Relaxed structures from a DFT study of O at the coincidence interface of Mo(110) with Ta-terminated WC-type TaN(0001)

They can include metastable forms and reference structures, such as a clean host or a free molecule. Learned potentials proposed many of the starting structures, and made any amorphous part.

A slab (Mo90N42OTa56), relaxed in r2SCAN with the first 43 atoms held:
189
Lattice="0 7.7175 0 -13.6428 0 0 0 0 35.09" pbc="T T F"
N -2.921 0.584 13.675
N -5.828 1.098 13.682
N -8.746 1.564 13.696
N -11.68 2.104 13.707
N -0.978 2.755 13.675
N -3.889 3.339 13.678
N -6.8 3.826 13.684
N -9.723 4.302 13.704
N -12.662 4.89 13.697
N -1.952 5.534 13.675
N -4.857 6.083 13.681
N -7.773 6.551 13.688
N -10.701 7.053 13.709
N 0 7.683 13.682
Ta -1.297 1.133 15.141
Ta -12.984 3.204 15.148
Ta -2.275 3.939 15.149
Ta -0.32 6.031 15.143
Ta -11.999 0.39 15.154
Ta -4.219 1.757 15.163
Ta -7.124 2.152 15.162
Ta -10.029 2.562 15.171
Ta -5.192 4.478 15.163
Ta -8.088 4.849 15.164
Ta -11.01 5.319 15.166
Ta -3.247 6.723 15.158
Ta -6.16 7.177 15.162
Ta -9.056 7.554 15.168
Mo -5.319 0.777 17.499
Mo -13.533 0.854 17.535
Mo -8.064 0.914 17.482
Mo -10.793 0.975 17.549
Mo -6.231 3.389 17.485
Mo -0.805 3.413 17.541
Mo -8.98 3.528 17.492
Mo -4.416 5.9 17.528
Mo -7.147 6.01 17.481
Mo -9.89 6.125 17.516
Mo -2.626 0.784 17.587
Mo -3.522 3.332 17.566
Mo -11.696 3.512 17.573
Mo -12.614 6.034 17.56
Mo -1.721 5.962 17.573
Ta -12.003 0.514 6.506
Ta -1.284 1.071 6.501
Ta -4.21 1.624 6.5
Ta -7.134 2.171 6.505
Ta -10.056 2.718 6.508
Ta -12.978 3.272 6.504
Ta -2.259 3.829 6.5
Ta -5.185 4.379 6.502
Ta -8.108 4.925 6.506
Ta -11.029 5.474 6.507
Ta -0.309 6.03 6.503
Ta -3.235 6.586 6.5
Ta -6.16 7.134 6.503
Ta -9.082 7.68 6.507
N -2.911 0.524 7.968
N -5.835 1.071 7.971
N -8.758 1.614 7.976
N -11.68 2.165 7.975
N -0.961 2.725 7.97
N -3.886 3.28 7.968
N -6.809 3.824 7.972
N -9.732 4.369 7.977
N -12.655 4.924 7.974
N -1.936 5.484 7.968
N -4.86 6.035 7.969
N -7.784 6.577 7.974
N -10.706 7.125 7.976
N -13.629 7.683 7.971
Ta -12.007 0.506 9.383
Ta -1.288 1.07 9.376
Ta -4.213 1.625 9.376
Ta -7.136 2.166 9.381
Ta -10.059 2.708 9.386
Ta -12.982 3.266 9.381
Ta -2.263 3.829 9.376
Ta -5.187 4.379 9.378
Ta -8.111 4.918 9.383
Ta -11.033 5.465 9.385
Ta -0.314 6.027 9.379
Ta -3.238 6.587 9.376
Ta -6.162 7.132 9.379
Ta -9.085 7.671 9.385
N -2.913 0.534 10.819
N -5.835 1.074 10.823
N -8.758 1.602 10.832
N -11.682 2.153 10.831
N -0.964 2.729 10.821
N -3.887 3.29 10.819
N -6.809 3.822 10.825
N -9.733 4.354 10.833
N -12.657 4.916 10.827
N -1.939 5.491 10.819
N -4.861 6.042 10.821
N -7.783 6.57 10.829
N -10.707 7.111 10.833
N -13.632 7.681 10.823
Ta -12.009 0.488 12.272
Ta -1.292 1.083 12.262
Ta -4.215 1.648 12.265
Ta -7.134 2.166 12.27
Ta -10.059 2.683 12.277
Ta -12.984 3.258 12.269
Ta -2.267 3.85 12.262
Ta -5.187 4.398 12.267
Ta -8.109 4.907 12.272
Ta -11.034 5.441 12.276
Ta -0.317 6.03 12.265
Ta -3.241 6.611 12.263
Ta -6.16 7.142 12.268
Ta -9.084 7.651 12.275
Mo -4.432 2.13 19.748
Mo -9.874 2.179 19.734
Mo -7.154 2.158 19.707
Mo -8.059 4.741 19.712
Mo -5.34 4.709 19.729
Mo -10.79 4.752 19.746
Mo -8.968 7.32 19.718
Mo -6.246 7.292 19.716
Mo -1.694 2.135 19.783
Mo -12.62 2.17 19.781
Mo -13.526 4.732 19.796
Mo -2.606 4.702 19.771
Mo -11.704 7.324 19.759
Mo -3.521 7.272 19.759
Mo -0.788 7.29 19.798
Mo -13.517 0.874 21.989
Mo -10.787 0.881 21.97
Mo -8.062 0.877 21.953
Mo -5.341 0.864 21.962
Mo -2.615 0.867 21.993
Mo -11.692 3.45 21.979
Mo -6.248 3.442 21.957
Mo -3.523 3.435 21.984
Mo -0.792 3.443 21.995
Mo -8.97 3.454 21.956
Mo -12.605 6.018 21.989
Mo -9.878 6.028 21.963
Mo -7.157 6.017 21.951
Mo -4.432 6.005 21.975
Mo -1.704 6.015 21.994
Mo -12.608 2.16 24.212
Mo -9.876 2.163 24.199
Mo -7.154 2.169 24.19
Mo -4.426 2.164 24.207
Mo -1.696 2.163 24.221
Mo -13.514 4.732 24.211
Mo -10.787 4.733 24.205
Mo -8.056 4.739 24.194
Mo -5.332 4.738 24.209
Mo -2.605 4.736 24.218
Mo -11.695 7.306 24.206
Mo -8.969 7.311 24.191
Mo -6.242 7.316 24.202
Mo -3.516 7.309 24.206
Mo -0.791 7.305 24.221
Mo -13.512 0.871 26.447
Mo -10.782 0.876 26.44
Mo -8.055 0.884 26.436
Mo -5.334 0.872 26.424
Mo -11.688 3.448 26.444
Mo -8.966 3.456 26.43
Mo -12.602 6.018 26.446
Mo -9.871 6.025 26.438
Mo -7.157 6.032 26.424
Mo -1.682 6.016 26.44
Mo -2.614 0.872 26.464
Mo -6.238 3.448 26.453
Mo -3.513 3.448 26.465
Mo -0.781 3.451 26.462
Mo -4.418 6.021 26.464
Mo -7.161 2.173 28.547
Mo -12.587 2.143 28.583
Mo -1.588 2.103 28.567
Mo -9.88 2.163 28.571
Mo -13.528 4.73 28.579
Mo -10.774 4.722 28.567
Mo -8.055 4.745 28.571
Mo -5.395 4.799 28.604
Mo -11.691 7.291 28.568
Mo -8.96 7.311 28.564
Mo -6.224 7.327 28.567
Mo -3.513 7.349 28.56
Mo -0.772 7.271 28.581
Mo -4.408 2.185 28.65
Mo -2.591 4.706 28.654
O -4.03 3.826 29.788

A slab (Mo89N42OTa56), relaxed in r2SCAN with the first 43 atoms held:
188
Lattice="0 7.7175 0 -13.6428 0 0 0 0 35.09" pbc="T T F"
N -2.921 0.584 13.675
N -5.828 1.098 13.682
N -8.746 1.564 13.696
N -11.68 2.104 13.707
N -0.978 2.755 13.675
N -3.889 3.339 13.678
N -6.8 3.826 13.684
N -9.723 4.302 13.704
N -12.662 4.89 13.697
N -1.952 5.534 13.675
N -4.857 6.083 13.681
N -7.773 6.551 13.688
N -10.701 7.053 13.709
N 0 7.683 13.682
Ta -1.297 1.133 15.141
Ta -12.984 3.204 15.148
Ta -2.275 3.939 15.149
Ta -0.32 6.031 15.143
Ta -11.999 0.39 15.154
Ta -4.219 1.757 15.163
Ta -7.124 2.152 15.162
Ta -10.029 2.562 15.171
Ta -5.192 4.478 15.163
Ta -8.088 4.849 15.164
Ta -11.01 5.319 15.166
Ta -3.247 6.723 15.158
Ta -6.16 7.177 15.162
Ta -9.056 7.554 15.168
Mo -5.319 0.777 17.499
Mo -13.533 0.854 17.535
Mo -8.064 0.914 17.482
Mo -10.793 0.975 17.549
Mo -6.231 3.389 17.485
Mo -0.805 3.413 17.541
Mo -8.98 3.528 17.492
Mo -4.416 5.9 17.528
Mo -7.147 6.01 17.481
Mo -9.89 6.125 17.516
Mo -2.626 0.784 17.587
Mo -3.522 3.332 17.566
Mo -11.696 3.512 17.573
Mo -12.614 6.034 17.56
Mo -1.721 5.962 17.573
Ta -12.003 0.514 6.506
Ta -1.284 1.071 6.501
Ta -4.21 1.624 6.501
Ta -7.134 2.171 6.505
Ta -10.056 2.718 6.508
Ta -12.978 3.272 6.505
Ta -2.259 3.829 6.5
Ta -5.185 4.379 6.502
Ta -8.108 4.925 6.506
Ta -11.029 5.474 6.507
Ta -0.309 6.03 6.503
Ta -3.235 6.586 6.5
Ta -6.16 7.134 6.503
Ta -9.082 7.68 6.507
N -2.911 0.524 7.968
N -5.835 1.071 7.971
N -8.758 1.614 7.976
N -11.68 2.165 7.976
N -0.961 2.725 7.97
N -3.886 3.28 7.968
N -6.809 3.824 7.972
N -9.732 4.368 7.977
N -12.655 4.924 7.974
N -1.936 5.484 7.969
N -4.86 6.035 7.969
N -7.784 6.577 7.974
N -10.706 7.125 7.976
N -13.629 7.683 7.972
Ta -12.007 0.506 9.383
Ta -1.288 1.07 9.376
Ta -4.213 1.625 9.377
Ta -7.136 2.166 9.381
Ta -10.059 2.708 9.386
Ta -12.982 3.266 9.381
Ta -2.263 3.829 9.376
Ta -5.187 4.379 9.378
Ta -8.111 4.918 9.383
Ta -11.033 5.465 9.385
Ta -0.314 6.027 9.379
Ta -3.238 6.587 9.376
Ta -6.162 7.132 9.38
Ta -9.085 7.671 9.385
N -2.913 0.534 10.819
N -5.835 1.074 10.823
N -8.758 1.602 10.832
N -11.682 2.153 10.831
N -0.964 2.729 10.821
N -3.887 3.29 10.819
N -6.809 3.822 10.826
N -9.733 4.354 10.833
N -12.657 4.916 10.827
N -1.939 5.491 10.819
N -4.861 6.042 10.821
N -7.783 6.57 10.829
N -10.707 7.11 10.833
N -13.632 7.681 10.823
Ta -12.009 0.488 12.272
Ta -1.292 1.083 12.262
Ta -4.215 1.648 12.265
Ta -7.134 2.166 12.27
Ta -10.059 2.683 12.277
Ta -12.984 3.258 12.269
Ta -2.267 3.85 12.262
Ta -5.188 4.398 12.267
Ta -8.109 4.907 12.272
Ta -11.034 5.44 12.276
Ta -0.317 6.03 12.265
Ta -3.241 6.611 12.264
Ta -6.161 7.142 12.268
Ta -9.084 7.651 12.275
Mo -4.434 2.126 19.746
Mo -9.876 2.175 19.731
Mo -7.156 2.154 19.709
Mo -10.794 4.747 19.747
Mo -8.063 4.737 19.709
Mo -5.344 4.705 19.73
Mo -8.97 7.316 19.723
Mo -6.249 7.287 19.716
Mo -1.698 2.132 19.785
Mo -12.621 2.165 19.779
Mo -13.531 4.727 19.798
Mo -2.61 4.697 19.77
Mo -11.71 7.319 19.76
Mo -3.524 7.267 19.758
Mo -0.79 7.287 19.799
Mo -13.527 0.866 21.992
Mo -10.793 0.872 21.974
Mo -8.068 0.868 21.953
Mo -5.347 0.852 21.957
Mo -2.622 0.859 21.995
Mo -11.697 3.442 21.976
Mo -8.978 3.443 21.956
Mo -6.255 3.431 21.952
Mo -3.53 3.428 21.986
Mo -0.794 3.439 21.988
Mo -12.609 6.01 21.99
Mo -9.881 6.018 21.963
Mo -7.161 6.005 21.954
Mo -4.437 6.001 21.975
Mo -1.713 6.01 21.992
Mo -12.618 2.147 24.217
Mo -9.885 2.15 24.191
Mo -1.713 2.141 24.215
Mo -7.155 2.155 24.191
Mo -4.433 2.154 24.208
Mo -13.531 4.722 24.212
Mo -10.797 4.725 24.204
Mo -8.065 4.725 24.196
Mo -5.344 4.739 24.205
Mo -2.614 4.719 24.208
Mo -11.7 7.293 24.2
Mo -8.976 7.297 24.195
Mo -6.251 7.301 24.2
Mo -3.523 7.295 24.219
Mo -0.788 7.297 24.21
Mo -5.318 0.843 26.445
Mo -13.523 0.879 26.424
Mo -10.796 0.856 26.448
Mo -8.067 0.874 26.419
Mo -11.701 3.442 26.436
Mo -8.984 3.434 26.433
Mo -6.252 3.441 26.428
Mo -3.541 3.433 26.421
Mo -9.882 6.012 26.441
Mo -7.162 6.011 26.442
Mo -2.602 0.864 26.464
Mo -0.812 3.446 26.462
Mo -12.629 6.012 26.453
Mo -4.423 6.005 26.457
Mo -1.731 6.029 26.451
Mo -4.422 2.219 28.515
Mo -1.697 2.2 28.516
Mo -5.331 4.681 28.533
Mo -6.329 7.309 28.541
Mo -9.886 2.11 28.56
Mo -12.619 2.168 28.556
Mo -7.159 2.152 28.551
Mo -13.502 4.7 28.6
Mo -10.806 4.739 28.569
Mo -8.096 4.689 28.562
Mo -2.648 4.761 28.618
Mo -11.748 7.296 28.551
Mo -8.923 7.278 28.572
Mo -0.756 7.317 28.631
O -1.316 5.739 29.733
